Relaxed structures: amorphous SiO2/HfO2 with an oxide layer of 50% Al and 50% Yb

Each slab has the added oxide between SiO2 below and HfO2 above. Learned potentials melted, quenched and relaxed it. DFT then relaxed only its middle, for up to 12 steps.

A slab (Al4Hf24O108Si24Yb4), relaxed in r2SCAN:
164
Lattice="10.5 0 0 0 10.5 0 0 0 29" pbc="T T F"
O 4.816 9.271 5.412
O 5.303 1.534 5.538
O 2.946 6.941 5.635
O 7.318 10.379 5.623
O 1.127 8.597 5.726
O 5.71 4.229 5.839
Si 5.718 0.02 5.986
O 1.994 0.681 6.056
O 5.503 6.865 6.12
Si 4.252 7.87 6.128
O 0.053 6.23 6.202
O 7.854 5.862 6.338
Si 1.434 7.113 6.321
O 9.991 10.393 6.329
Si 5.011 2.874 6.42
O 3.381 3.003 6.386
O 0.699 2.908 6.496
Si 8.499 0.38 6.635
O 8.59 2.023 6.613
Si 6.28 5.552 6.627
Si 1.025 9.971 6.555
Si 2.096 2.129 6.812
Si 9.253 5.872 7.17
Si 9.8 2.844 7.343
O 5.594 0.103 7.609
O 3.852 8.416 7.595
O 9.397 4.352 7.709
O 1.685 7.072 7.941
O 5.571 2.79 7.965
O 1.512 9.627 8.085
O 8.112 10.235 8.079
O 6.005 5.307 8.228
O 2.183 1.842 8.416
O 9.069 6.907 8.434
Si 2.499 8.381 8.476
O 10.091 1.973 8.679
Si 6.66 10.375 8.791
Si 5.738 3.947 9.104
O 6.874 8.573 9.231
Si 7.839 7.346 9.389
Si 0.981 1.983 9.558
O 7.18 3.779 9.876
O 2.947 8.292 9.987
O 6.166 0.437 10.169
O 4.586 4.197 10.173
O 0.849 3.416 10.357
O 1.131 0.685 10.462
O 7.706 6.332 10.569
Si 7.587 4.757 11.123
O 0.371 8.57 11.085
O 0.692 5.938 11.289
O 4.557 6.574 11.29
Si 3.676 7.924 11.389
Si 0.263 4.39 11.539
O 9.389 0.15 11.552
Si 0.468 10.166 11.563
Si 5.617 0.023 11.698
O 9.055 4.347 11.698
Si 4.696 4.979 11.652
O 4.691 9.173 11.67
O 6.296 4.764 12.096
Si 0.804 7.369 12.135
O 4.864 1.344 12.194
O 2.448 7.649 12.451
O 3.559 4.453 12.589
O 6.965 10.215 12.553
Si 8.489 0.231 12.904
O 1.335 10.205 12.881
O 0.717 3.822 12.968
O 10.372 7.291 13.42
O 8.64 1.666 13.613
Al 2.39 3.742 13.713
Si 4.503 1.497 13.828
O 3.02 2.126 13.992
O 9.158 9.755 13.997
Yb 9.189 3.623 14.321
O 7.497 7.47 14.321
O 4.472 10.427 14.307
Al 9.158 8.013 14.515
O 5.676 2.267 14.585
Yb 2.397 9.819 14.657
O 2.193 4.847 15.035
Yb 6.088 8.892 15.119
O 5.105 6.189 15.179
O 8.153 5.006 15.383
O 0.046 2.648 15.533
Hf 9.456 0.817 15.637
O 7.318 0.066 15.696
Al 6.836 6.13 15.722
Hf 3.232 6.428 15.747
O 1.775 7.955 15.675
O 0.747 10.465 15.742
Al 6.503 1.652 15.992
O 4.197 8.481 16.105
O 8.076 2.476 16.173
O 9.507 8.374 16.207
O 6.901 7.638 16.749
Yb 1.123 3.896 17.112
Hf 0.849 8.97 17.214
O 6.614 5.114 17.442
O 2.787 5.517 17.411
O 9.43 0.109 17.55
O 5.585 1.716 17.465
O 2.633 10.363 17.514
O 9.804 5.27 17.556
Hf 8.276 3.907 17.67
Hf 8.124 8.832 17.826
Hf 4.202 9.089 17.98
O 6.19 9.697 18.012
O 2.372 2.772 18.332
O 10.084 2.849 18.26
O 2.344 8.046 18.416
O 10.116 8.171 18.608
O 7.741 2.329 18.996
O 4.716 7.447 18.971
Hf 6.276 0.913 19.104
Hf 2.578 1.091 19.116
Hf 6.25 6.131 19.124
Hf 9.523 1.257 19.227
Hf 2.909 6.285 19.234
Hf 9.682 6.345 19.234
O 7.82 7.442 19.22
O 4.365 0.099 19.619
O 0.851 0.252 19.627
O 8.057 4.991 19.649
O 4.523 5.094 19.746
O 1.031 5.473 19.677
O 8.004 10.335 19.678
O 2.719 1.134 21.319
O 6.215 1.13 21.32
O 9.72 1.129 21.325
O 2.721 6.384 21.327
O 6.217 6.38 21.329
O 9.716 6.38 21.329
O 2.714 3.857 21.521
O 6.215 3.856 21.521
O 9.72 3.853 21.52
O 2.715 9.108 21.524
O 6.218 9.103 21.519
O 9.716 9.104 21.516
Hf 0.967 4.968 21.814
Hf 4.466 4.97 21.814
Hf 7.969 4.97 21.812
Hf 0.966 10.22 21.806
Hf 4.468 10.218 21.807
Hf 7.966 10.219 21.806
Hf 2.716 2.381 22.906
Hf 6.215 2.383 22.904
Hf 9.717 2.383 22.907
Hf 2.716 7.634 22.911
Hf 6.218 7.632 22.911
Hf 9.717 7.636 22.908
O 0.974 1.088 23.279
O 4.468 1.088 23.279
O 7.96 1.091 23.276
O 0.965 3.528 23.339
O 4.462 3.528 23.335
O 7.968 3.53 23.332
O 0.973 6.34 23.283
O 4.467 6.337 23.289
O 7.969 6.34 23.285
O 0.962 8.781 23.333
O 4.468 8.777 23.332
O 7.968 8.781 23.332

A slab (Al4Hf24O108Si24Yb4), relaxed in r2SCAN:
164
Lattice="10.5 0 0 0 10.5 0 0 0 28" pbc="T T F"
O 3.835 1.949 5.022
O 5.42 7.312 5.021
O 4.566 9.791 5.104
O 7.179 9.641 5.182
O 4.214 4.76 5.269
O 2.009 0.063 5.455
O 0.617 8.298 5.513
O 9.753 10.49 5.514
O 0.619 5.64 5.648
O 2.869 7.014 5.56
Si 5.799 8.831 5.587
Si 3.579 0.453 5.665
Si 4.319 6.324 5.764
O 7.817 1.751 5.871
Si 3.627 3.347 5.868
Si 8.202 0.136 5.994
O 2.006 3.444 6.046
Si 0.658 9.84 6.01
Si 1.352 7.005 6.108
O 9.778 3.491 6.156
Si 0.667 4.243 6.478
Si 8.435 2.931 6.856
O 3.978 0.544 7.243
O 5.976 8.555 7.18
O 4.425 3.103 7.264
O 7.401 4.099 7.379
O 4.625 6.351 7.367
O 0.725 9.852 7.619
O 8.092 10.269 7.589
O 1.272 7.04 7.742
Si 4.677 1.736 8.102
O 0.771 4.534 8.077
O 8.822 2.155 8.223
Si 5.634 7.336 8.193
O 6.238 1.427 8.426
Si 7.788 0.97 8.637
O 6.863 6.361 8.643
Si 7.32 4.837 8.806
Si 0.99 9.936 9.201
Si 1.599 7.056 9.323
O 1.844 0.778 9.361
O 8.822 4.793 9.395
Si 10.428 4.844 9.472
O 4.011 2.071 9.586
O 6.22 4.047 9.628
O 5.303 7.944 9.67
O 1.764 8.61 9.72
O 2.89 6.224 9.931
O 0.287 6.365 9.944
O 7.878 0.512 10.178
O 10.237 10.102 10.217
Si 2.908 1.233 10.481
O 0.486 3.852 10.556
O 3.708 0.004 11.117
Al 5.625 3.538 11.109
Si 9.148 0.304 11.164
Si 5.86 7.697 11.198
Si 3.424 5.841 11.411
O 7.252 6.835 11.391
O 2.12 1.961 11.691
Al 0.548 2.681 11.744
O 4.152 4.375 11.686
O 9.527 1.762 11.797
O 5.942 1.989 11.861
O 4.702 6.762 11.912
O 5.941 9.062 12.008
O 6.888 4.295 12.221
Hf 5.096 0.3 12.45
O 8.774 9.927 12.469
Si 7.594 5.767 12.586
O 2.379 6.077 12.595
O 9.204 5.415 12.706
Yb 7.619 2.533 13.42
O 0.524 3.319 13.412
O 6.698 0.427 13.81
Yb 4.966 5.069 13.825
Si 10.079 4.632 13.875
O 6.776 6.125 13.925
Si 8.122 10.104 13.95
O 3.985 0.985 13.977
Al 1.989 6.53 14.215
O 1.213 0.312 14.517
O 6.041 3.313 14.603
O 0.603 5.592 14.601
O 8.19 8.697 14.702
O 8.794 0.889 14.811
Hf 1.877 2.152 14.788
O 8.88 3.958 14.757
O 1.718 8.149 14.84
O 3.408 3.585 14.9
O 3.482 6.163 15.192
Hf 4.902 1.933 15.458
Si 1.156 9.529 15.461
O 0.83 2.866 16.309
O 10.219 9.481 16.275
O 3.08 1.524 16.38
Hf 8.605 8.044 16.54
O 6.221 1.076 16.701
Hf 3.163 4.579 16.742
Yb 8.467 4.769 16.743
O 9.763 6.434 16.699
Hf 8.444 0.891 16.802
O 7.192 6.531 16.783
O 2.082 9.611 16.838
Yb 3.134 7.674 16.97
O 8.021 2.775 17.229
O 7.605 9.643 17.172
O 4.721 3.219 17.271
O 1.796 5.953 17.266
O 4.332 5.849 17.689
O 4.918 8.398 17.791
O 10.026 0.962 18.091
Al 3.34 1.86 18.1
Hf 0.505 2.756 18.299
Hf 6.304 2.633 18.395
O 2.424 3.505 18.396
Hf 0.312 6.461 18.425
Hf 6.046 6.522 18.395
Hf 0.716 9.739 18.374
Hf 6.018 9.92 18.43
O 10.064 4.506 18.457
O 9.837 8.252 18.453
O 4.749 1.078 18.794
O 6.956 4.614 18.777
O 1.943 1.03 18.898
O 1.901 8.01 18.88
O 7.386 0.989 18.975
O 7.118 8.093 19.025
O 0.794 2.767 20.536
O 6.039 2.783 20.535
O 0.798 6.27 20.537
O 6.043 6.272 20.535
O 0.791 9.776 20.53
O 6.041 9.77 20.528
O 3.318 2.777 20.734
O 8.568 2.776 20.73
O 3.321 6.274 20.731
O 8.573 6.27 20.724
O 3.318 9.775 20.723
O 8.565 9.772 20.734
Hf 2.203 1.024 21.017
Hf 7.455 1.024 21.016
Hf 2.205 4.525 21.022
Hf 7.452 4.525 21.02
Hf 2.205 8.025 21.014
Hf 7.454 8.02 21.016
Hf 4.789 2.776 22.121
Hf 10.039 2.772 22.118
Hf 4.79 6.275 22.12
Hf 10.038 6.27 22.117
Hf 4.789 9.774 22.111
Hf 10.041 9.771 22.116
O 0.832 1.02 22.49
O 3.642 1.023 22.542
O 6.081 1.026 22.483
O 8.892 1.025 22.544
O 0.832 4.52 22.492
O 6.083 4.527 22.494
O 8.891 4.525 22.546
O 0.832 8.027 22.484
O 3.642 8.028 22.541
O 6.083 8.025 22.487
O 8.892 8.017 22.544
O 3.641 4.528 22.551

A slab (Al4Hf24O108Si24Yb4), relaxed in r2SCAN:
164
Lattice="10.5 0 0 0 10.5 0 0 0 29" pbc="T T F"
O 3.696 0.195 5.371
O 1.957 2.213 5.409
O 0.95 10.071 5.458
O 6.264 9.827 5.571
O 7.103 7.134 5.745
Si 2.177 0.62 5.831
O 6.562 4.452 5.839
O 9.173 5.46 5.835
O 8.821 9.131 5.754
O 1.336 4.87 5.925
O 0.394 7.495 6.086
Si 5.102 0.3 6.228
O 3.919 3.954 6.184
Si 7.304 8.705 6.199
Si 10.387 9.056 6.242
O 5.554 1.892 6.347
Si 2.313 3.588 6.275
Si 7.601 5.665 6.282
Si 0.138 5.901 6.436
Si 5.445 3.518 6.641
O 2.238 0.575 7.44
O 4.855 10.169 7.712
O 2.057 3.175 7.823
O 6.982 8.707 7.813
O 10.259 9.547 7.785
O 7.612 5.646 7.904
O 0.058 5.784 8.05
O 5.776 3.847 8.231
Si 1.889 1.726 8.507
O 4.657 7.613 8.617
Si 5.565 8.991 8.577
O 0.335 1.472 8.903
Si 6.919 4.729 9.035
Si 10.296 10.442 9.113
O 2.028 6.935 9.268
Si 0.904 5.759 9.467
O 8.131 3.886 9.658
Si 3.489 7.397 9.832
O 8.928 0.013 9.95
O 2.405 2.015 10.031
O 5.812 9.535 10.079
O 1.86 4.584 10.168
O 6.281 5.641 10.174
O 0.815 9.7 10.168
O 10.098 5.777 10.435
O 10.343 3.167 10.588
Si 9.271 4.371 10.731
O 3.14 8.757 10.704
Si 1.434 3.134 10.788
O 3.981 6.355 10.954
Si 5.215 5.388 11.348
O 4.989 1.229 11.429
O 4.747 3.843 11.405
Si 1.767 9.282 11.382
Si 5.833 10.358 11.474
Si 8.841 10.467 11.579
O 7.326 0.343 11.869
O 8.642 4.495 12.148
O 9.14 8.986 12.157
O 9.926 0.936 12.33
O 1.967 0.02 12.449
O 1.474 2.602 12.362
Si 4.938 2.552 12.391
O 1.15 8.191 12.483
O 5.304 9.37 12.664
O 5.853 5.803 12.768
Si 0.896 1.164 12.972
O 6.276 2.728 13.305
Si 10.131 8.397 13.284
O 3.73 2.427 13.422
O 0.999 4.73 13.826
O 9.622 7.013 13.84
Yb 7.923 4.202 13.977
Si 5.578 9.48 14.276
Hf 2.29 3.431 14.353
O 0.072 9.495 14.428
O 1.007 1.433 14.589
Hf 5.331 6.165 14.612
O 6.562 0.159 14.662
O 3.645 4.966 14.668
Yb 2.321 8.678 14.682
Al 0 5.821 14.775
Al 6.391 1.852 14.893
O 6.15 8.057 14.872
O 4.181 9.675 15.102
O 7.94 2.533 15.3
O 6.604 5.069 15.475
O 1.292 6.838 15.523
O 9.305 4.867 15.612
O 3.831 7.22 15.613
Al 0.246 0.153 15.992
O 5.132 2.455 15.958
Al 2.679 5.812 15.97
O 2.026 4.027 16.329
O 1.612 9.537 16.452
Yb 7.821 3.871 16.931
Yb 5.086 8.502 16.993
O 9.546 9.937 17.22
O 0.301 1.54 17.331
O 3.143 1.464 17.738
O 2.756 6.465 17.659
O 6.78 7.174 17.688
Hf 4.957 2.644 17.845
O 6.871 2.023 17.942
O 10.163 7.34 17.925
Hf 1.558 8.176 17.942
O 6.605 9.707 17.918
Hf 1.676 2.91 17.974
O 5.927 4.438 18.122
Hf 8.354 8.501 18.083
O 3.542 9.063 18.389
O 3.458 3.776 18.764
O 8.519 4.783 18.773
O 1.026 4.51 19.012
Hf 10.137 0.528 19.113
Hf 6.693 5.876 19.199
O 1.201 9.692 19.234
Hf 3.023 0.257 19.299
Hf 6.946 0.62 19.289
Hf 10.082 5.847 19.312
Hf 3.058 5.585 19.381
O 8.567 9.74 19.581
O 4.941 1.296 19.654
O 1.406 1.692 19.753
O 8.614 1.732 19.803
O 4.838 6.592 19.758
O 1.479 6.961 19.81
O 8.371 7.098 19.797
O 3.171 0.476 21.417
O 6.676 0.476 21.417
O 10.175 0.476 21.418
O 3.179 5.727 21.417
O 6.681 5.726 21.414
O 10.176 5.725 21.416
O 3.18 3.004 21.617
O 6.682 3.005 21.614
O 10.179 3.004 21.616
O 3.179 8.255 21.612
O 6.678 8.254 21.609
O 10.179 8.254 21.612
Hf 1.428 1.892 21.903
Hf 4.931 1.894 21.902
Hf 8.429 1.891 21.903
Hf 1.429 7.143 21.899
Hf 4.928 7.142 21.897
Hf 8.428 7.142 21.896
Hf 3.18 4.478 23.004
Hf 6.682 4.481 23.002
Hf 10.179 4.478 23.003
Hf 3.178 9.729 23.002
Hf 6.677 9.727 23.001
Hf 10.177 9.728 23.002
O 1.426 0.524 23.376
O 4.926 0.525 23.374
O 8.427 0.525 23.378
O 1.428 3.332 23.431
O 4.933 3.334 23.428
O 8.43 3.335 23.428
O 1.43 5.773 23.372
O 4.931 5.774 23.371
O 8.429 5.777 23.375
O 1.428 8.583 23.424
O 4.929 8.582 23.425
O 8.426 8.584 23.421

A slab (Al4Hf24O108Si24Yb4), relaxed in r2SCAN:
164
Lattice="10.5 0 0 0 10.5 0 0 0 29" pbc="T T F"
O 8.274 3.358 5.294
O 6.327 1.685 5.375
O 5.627 4.313 5.609
O 10.084 5.055 5.703
O 4.597 10.316 5.735
O 1.891 0.118 5.834
Si 6.782 3.162 5.866
O 0.167 2.249 6.008
Si 9.652 3.538 6.15
O 9.786 10.264 6.135
O 1.067 7.062 6.156
O 9.02 7.674 6.175
O 7.184 9.766 6.237
Si 5.993 0.391 6.303
O 3.271 8.268 6.375
Si 0.534 0.724 6.538
O 3.303 5.57 6.45
Si 10.114 6.482 6.513
Si 3.222 9.884 6.455
Si 8.67 9.215 6.666
Si 4.653 4.762 6.875
Si 2.508 6.942 6.867
O 6.888 3.154 7.494
O 4.352 3.371 7.711
O 9.363 3.619 7.733
O 5.704 0.952 7.827
O 5.41 5.811 7.841
O 3.261 10.345 8.008
O 9.987 6.098 8.105
O 0.81 0.624 8.167
Si 5.638 2.513 8.3
O 8.748 9.251 8.287
O 2.224 7.022 8.46
Si 9.175 4.836 8.772
O 6.569 7.898 8.785
O 7.698 5.417 9.036
Si 6.348 6.304 9.041
Si 2.168 0.381 9.057
Si 7.707 8.875 9.482
O 1.884 9.458 9.85
O 5.743 2.751 9.868
Si 1.867 7.834 9.869
O 2.744 1.48 10.029
O 10.063 4.302 10.011
O 7.275 10.213 10.34
O 5.637 6.016 10.457
O 0.429 7.414 10.564
O 8.383 7.881 10.566
O 2.942 7.306 10.964
Si 0.441 4.076 11.326
Si 5.42 2.744 11.45
Si 9.753 8.148 11.418
O 1.73 5.016 11.47
Si 2.585 1.965 11.564
O 1.062 2.564 11.587
O 9.984 9.7 11.632
O 3.84 2.94 11.78
Si 7.212 0.358 11.859
O 5.856 1.279 11.969
Si 5.652 5.613 12.027
O 6.164 4.025 12.134
Si 2.664 6.2 12.12
O 8.343 1.501 12.309
O 9.816 4.255 12.473
O 4.122 5.664 12.564
O 2.61 0.784 12.674
O 6.602 6.565 12.869
O 9.269 7.439 12.873
O 7.006 9.6 12.921
Yb 0.003 0.409 13.252
Al 8.825 2.958 13.284
Al 7.544 7.913 13.338
O 1.795 6.752 13.377
Si 3.342 0.3 14.135
O 3.413 9.205 14.054
O 10.054 2.187 14.246
Yb 9.952 5.656 14.166
O 0.741 9.308 14.391
Al 2.059 8.135 14.468
O 4.803 0.833 14.645
O 8.867 10.332 14.559
O 8.524 4.093 14.65
O 2.263 1.02 15.139
O 7.699 7.966 15.134
Yb 6.83 10.313 15.249
O 3.426 3.832 15.337
O 0.614 4.214 15.463
O 0.161 7.062 15.523
Hf 9.603 8.85 15.584
Al 9.64 3.088 15.786
O 6.934 1.776 15.98
Si 2.094 4.095 16.14
O 2.646 7.671 16.064
Yb 4.744 2.4 16.221
O 9.862 1.557 16.793
Hf 1.263 0.955 16.866
O 2.126 5.358 17.203
O 0.419 9.329 17.15
O 5.798 9.301 17.185
O 8.386 9.462 17.165
O 2.029 2.876 17.329
O 5.916 3.916 17.329
O 8.919 3.885 17.345
Hf 0.875 7.132 17.441
Hf 3.974 8.266 17.374
O 2.915 10.257 17.441
O 9.213 6.894 17.64
Hf 7.404 2.512 17.78
Hf 7.326 7.694 17.779
O 5.309 6.778 17.861
O 5.372 1.514 18.15
O 2.445 7.753 18.562
Hf 9.425 10.202 18.795
O 0.742 0.706 18.879
O 7.778 0.91 18.973
Hf 1.921 4.395 19.029
Hf 5.69 4.993 18.951
Hf 9.158 5.099 18.971
O 0.537 5.918 19.037
Hf 5.892 10.378 19.032
O 7.395 6.153 19.116
Hf 2.047 9.667 19.151
O 7.389 8.87 19.432
O 4.147 9.253 19.447
O 7.35 3.702 19.506
O 3.896 4.065 19.464
O 0.254 3.534 19.558
O 0.23 8.776 19.575
O 2.151 4.885 21.145
O 5.653 4.889 21.146
O 9.144 4.89 21.147
O 2.151 10.134 21.14
O 5.652 10.138 21.142
O 9.143 10.138 21.141
O 2.155 2.359 21.336
O 5.656 2.361 21.341
O 9.154 2.362 21.339
O 2.154 7.608 21.338
O 5.654 7.611 21.342
O 9.153 7.611 21.339
Hf 0.405 3.474 21.627
Hf 3.905 3.474 21.627
Hf 7.404 3.479 21.63
Hf 0.404 8.723 21.623
Hf 3.906 8.723 21.624
Hf 7.403 8.728 21.627
Hf 2.154 0.887 22.723
Hf 5.655 0.888 22.727
Hf 9.153 0.889 22.726
Hf 2.154 6.138 22.728
Hf 5.655 6.139 22.731
Hf 9.152 6.14 22.73
O 0.403 4.844 23.098
O 3.904 4.843 23.101
O 7.402 4.846 23.109
O 0.402 10.093 23.093
O 3.903 10.093 23.096
O 7.402 10.095 23.103
O 0.406 2.034 23.152
O 3.904 2.034 23.153
O 7.405 2.036 23.154
O 0.405 7.286 23.153
O 3.903 7.286 23.155
O 7.405 7.287 23.156

A slab (Al4Hf24O108Si24Yb4), relaxed in r2SCAN:
164
Lattice="10.5 0 0 0 10.5 0 0 0 29" pbc="T T F"
O 10.432 10.447 5.208
O 2.629 0.649 5.309
O 0.204 5.222 5.306
O 7.85 9.579 5.332
O 2.8 4.302 5.426
O 0.784 2.546 5.487
O 5.471 4.987 5.538
O 8.093 5.905 5.497
O 6.049 7.687 5.691
O 9.876 7.841 5.66
O 5.212 10.276 5.705
Si 1.084 0.961 5.79
Si 1.238 4.073 5.887
Si 9.383 9.387 5.901
O 4.524 2.376 6.021
Si 6.55 6.152 6.004
Si 9.622 6.257 6.007
Si 4.257 4.004 6.121
Si 6.425 9.243 6.089
Si 4.026 0.804 6.178
O 1.032 0.646 7.378
O 1.184 4.244 7.499
O 9.28 9.691 7.507
O 6.723 6.075 7.599
O 9.85 6.064 7.625
O 3.598 0.367 7.711
O 4.113 4.438 7.679
O 6.734 9.429 7.691
Si 2.177 0.593 8.5
O 7.815 1.216 8.545
Si 0.467 5.274 8.519
Si 8.024 10.09 8.455
O 5.628 2.714 8.825
O 7.766 4 8.898
Si 6.971 5.42 9.03
Si 4.62 3.973 9.129
Si 7.18 2.507 9.281
O 2.015 9.701 9.31
O 1.564 6.122 9.352
O 2.074 1.743 9.581
O 10.207 4.359 9.636
O 5.544 5.145 9.752
O 7.638 6.538 9.991
O 8.431 9.743 9.993
O 3.388 3.785 10.119
Si 2.502 2.652 10.846
O 7.414 2.253 10.862
Si 1.823 9.408 10.872
Si 1.657 6.372 10.965
O 5.892 8.46 11.043
Si 10.377 4.211 11.236
Si 7.142 7.409 11.242
O 1.399 7.914 11.175
O 0.303 10.033 11.228
Si 9.225 9.604 11.432
O 1.074 3.145 11.504
O 3.353 9.592 11.537
O 0.378 5.671 11.738
O 2.935 5.932 11.808
O 8.546 8.099 11.812
Si 4.919 9.411 12.046
O 3.263 2.013 12.073
O 9.068 3.83 12.081
Si 7.664 3.019 12.272
O 5.767 0.25 12.355
O 6.406 3.946 12.615
O 6.784 6.633 12.63
O 8.794 10.229 12.858
O 7.823 1.982 13.532
Al 2.622 5.944 13.518
O 5.023 8.686 13.507
O 1.537 0.18 13.61
Al 6.424 0.902 13.827
Yb 2.327 2.144 13.899
O 2.235 7.764 13.924
Yb 7.417 8.396 13.918
O 1.967 4.377 14.045
Hf 6.012 5.338 13.959
Si 1.638 9.258 14.338
O 4.121 5.878 14.4
Yb 9.49 0.826 14.617
O 5.212 1.883 14.61
O 0.187 2.595 14.619
O 0.066 9.076 14.801
Al 0.565 4.266 15.079
O 7.162 10.257 15.064
O 6.177 7.073 15.246
O 8.577 7.199 15.183
Yb 4.216 7.922 15.249
O 7.29 4.745 15.309
O 0.61 6.079 15.452
Al 10.171 7.55 15.555
O 2.58 9.507 15.668
O 3.184 2.044 16.104
Si 4.83 2.26 16.105
O 5.026 3.774 16.595
Hf 7.333 6.151 16.669
O 8.889 0.621 16.798
O 0.746 4.069 16.844
O 5.299 9.032 16.874
O 5.602 1.265 17.225
O 0.192 8.032 17.214
Hf 7.22 10 17.247
O 1.041 0.937 17.284
Hf 1.311 6.049 17.472
O 7.767 8.078 17.516
Hf 1.698 9.521 17.513
Hf 2.041 2.826 17.647
O 2.816 7.617 17.561
O 9.213 5.806 17.652
O 5.311 6.461 17.881
O 2.842 4.87 17.972
O 6.886 4.571 18.312
Hf 4.842 4.571 18.427
Hf 4.576 8.199 18.466
Hf 9.871 0.969 18.647
O 3.328 9.987 18.639
Hf 4.589 0.917 18.939
O 3.813 2.706 18.856
Hf 9.311 7.827 18.901
O 8.751 2.542 19.016
O 8.624 9.841 18.983
Hf 8.665 4.519 19.157
O 0.622 6.445 19.245
O 0.691 9.716 19.238
O 6.005 9.939 19.153
O 0.965 2.544 19.25
O 8.117 6.436 19.906
O 4.945 4.867 20.629
O 4.946 8.017 20.573
O 10.157 4.519 20.773
O 10.224 0.94 20.887
O 2.234 8.062 20.894
O 10.195 8.06 20.888
O 2.251 0.944 21.039
O 5.046 1.096 20.951
O 2.312 4.6 20.953
Hf 1.411 2.808 21.181
O 7.506 4.301 21.243
Hf 1.205 6.262 21.2
Hf 6.238 9.757 21.187
Hf 1.123 9.758 21.264
Hf 6.447 6.127 21.37
O 7.482 8.152 21.414
O 7.557 0.668 21.839
Hf 6.358 2.606 22.329
Hf 3.721 8.035 22.308
Hf 9.085 4.486 22.427
Hf 3.841 4.736 22.462
Hf 9.143 7.828 22.465
Hf 3.773 0.849 22.561
Hf 9.318 1.149 22.56
O 2.997 2.813 22.631
O 0.082 2.812 22.707
O 5.07 6.565 22.744
O 10.391 6.238 22.769
O 2.578 6.353 22.798
O 5.016 9.572 22.757
O 7.951 6.178 22.888
O 2.467 9.695 22.87
O 9.99 9.723 22.913
O 5.529 4.091 23.249
O 8.169 2.758 23.269
O 5.299 1.539 23.569

A slab (Al4Hf24O108Si24Yb4), relaxed in r2SCAN:
164
Lattice="10.5 0 0 0 10.5 0 0 0 29" pbc="T T F"
O 8.019 7.15 5.356
O 6.321 9.27 5.462
O 5.318 6.712 5.608
O 4.869 4.063 5.749
O 8.17 0.663 5.812
Si 6.573 7.713 5.934
O 5.598 1.404 5.984
O 0.346 6.641 6.004
Si 6.651 0.181 6.249
O 3.066 2.214 6.162
Si 4.449 5.534 6.349
O 2.818 5.676 6.255
O 0.367 1.914 6.4
Si 9.285 6.987 6.395
Si 4.62 2.615 6.481
O 8.524 3.012 6.581
Si 9.27 1.555 6.677
O 1.88 10.378 6.727
Si 1.857 1.486 6.959
Si 1.638 6.504 7.005
O 9.398 8.479 7.047
O 8.886 5.684 7.277
O 2.342 7.92 7.325
O 6.735 7.722 7.554
Si 8.494 4.187 7.694
O 6.513 10.289 7.847
O 4.791 5.529 7.944
O 9.37 0.597 8
Si 1.972 9.331 7.96
O 4.869 2.918 8.083
Si 9.541 9.507 8.303
O 7.057 4.287 8.394
O 2.27 1.735 8.547
O 1.124 5.967 8.472
O 9.59 3.572 8.722
Si 5.484 4.293 8.739
Si 6.81 8.898 8.664
O 0.569 9.319 8.797
O 3.149 9.835 8.952
O 8.328 9.068 9.261
Si 2.933 0.763 9.711
O 5.846 8.521 9.86
Si 0.827 6.06 10.12
Si 9.795 3.403 10.308
O 5.29 4.509 10.306
O 4.365 1.144 10.365
O 0.343 4.589 10.649
O 10.161 7.177 10.569
O 10.224 1.894 10.707
O 1.92 0.581 10.954
O 2.169 6.406 10.976
O 8.391 3.658 11.092
Si 6.314 8.484 11.406
O 10.208 9.737 11.517
Si 0.443 0.706 11.57
Si 9.527 8.252 11.648
O 7.909 8.541 11.642
Si 5.136 0.908 11.772
O 6.367 1.987 11.819
Al 5.376 5.343 11.806
O 6.004 7.001 11.971
O 5.692 9.871 11.987
Si 7.389 3.176 12.252
Si 2.567 6.188 12.566
O 6.633 4.517 12.816
O 3.93 5.312 12.754
O 4.118 1.158 12.995
O 0.433 1.149 13.121
O 2.942 7.676 13.178
O 9.562 7.696 13.18
O 1.403 5.514 13.393
O 8.265 2.465 13.458
Yb 7.525 6.616 13.963
Al 9.848 1.859 14.238
Si 4.345 0.629 14.528
O 5.302 7.302 14.484
Si 3.847 8.033 14.478
O 5.949 0.573 14.718
O 9.114 5.22 14.742
O 3.794 9.614 14.703
Al 7.354 1.487 14.771
Yb 9.491 9.091 14.781
O 8.845 0.58 14.932
Yb 0.759 4.8 15.192
O 3.559 1.576 15.538
O 7.756 8.151 15.481
O 10.367 2.85 15.556
Yb 4.654 5.442 15.567
O 7.125 2.868 15.794
O 2.934 4.214 15.822
Al 8.04 4.424 15.848
O 6.797 5.663 15.792
O 3.223 7.304 15.836
O 0.219 8.53 16.238
Hf 3.401 2.788 17.087
Hf 6.939 7.562 17.25
O 5.195 3.903 17.328
O 0.777 4.567 17.329
O 8.489 3.982 17.51
O 5.041 6.442 17.498
O 8.678 6.521 17.588
O 5.083 1.417 17.666
O 8.606 1.457 17.682
O 1.595 1.82 17.687
Hf 10.274 2.818 17.773
Hf 3.469 7.752 17.834
Hf 6.773 2.558 17.872
O 1.579 7.018 18.007
Hf 10.189 7.877 17.959
O 5.416 8.883 18.003
O 8.212 8.948 18.158
O 3.023 9.585 18.51
O 3.17 4.153 18.867
Hf 4.918 0.05 19.047
O 0.073 9.532 19.014
Hf 8.727 0.095 19.115
Hf 1.614 0.395 19.128
Hf 5.046 5.125 19.085
Hf 1.464 5.278 19.079
Hf 8.527 5.231 19.174
O 6.766 3.905 19.373
O 10.252 4.02 19.443
O 6.815 0.994 19.499
O 6.806 6.498 19.474
O 10.322 1.43 19.576
O 3.501 6.625 19.582
O 10.209 6.566 19.648
O 3.364 1.29 19.671
O 1.566 0.135 21.226
O 5.076 0.136 21.227
O 8.571 0.137 21.227
O 1.571 5.384 21.231
O 5.066 5.385 21.234
O 8.576 5.388 21.234
O 1.575 2.663 21.415
O 5.069 2.664 21.42
O 8.572 2.663 21.42
O 1.572 7.909 21.424
O 5.071 7.911 21.422
O 8.569 7.912 21.422
Hf 3.321 1.546 21.705
Hf 6.821 1.546 21.708
Hf 10.323 1.544 21.707
Hf 3.321 6.792 21.717
Hf 6.82 6.796 21.714
Hf 10.32 6.793 21.716
Hf 1.573 4.128 22.812
Hf 5.07 4.128 22.815
Hf 8.574 4.129 22.813
Hf 1.571 9.379 22.811
Hf 5.072 9.38 22.811
Hf 8.571 9.383 22.811
O 3.319 0.17 23.173
O 6.823 0.175 23.183
O 10.32 0.173 23.182
O 3.321 2.976 23.24
O 6.821 2.982 23.236
O 10.325 2.979 23.233
O 3.317 5.419 23.19
O 6.821 5.422 23.185
O 10.325 5.421 23.191
O 3.323 8.229 23.242
O 6.819 8.232 23.24
O 10.319 8.232 23.239
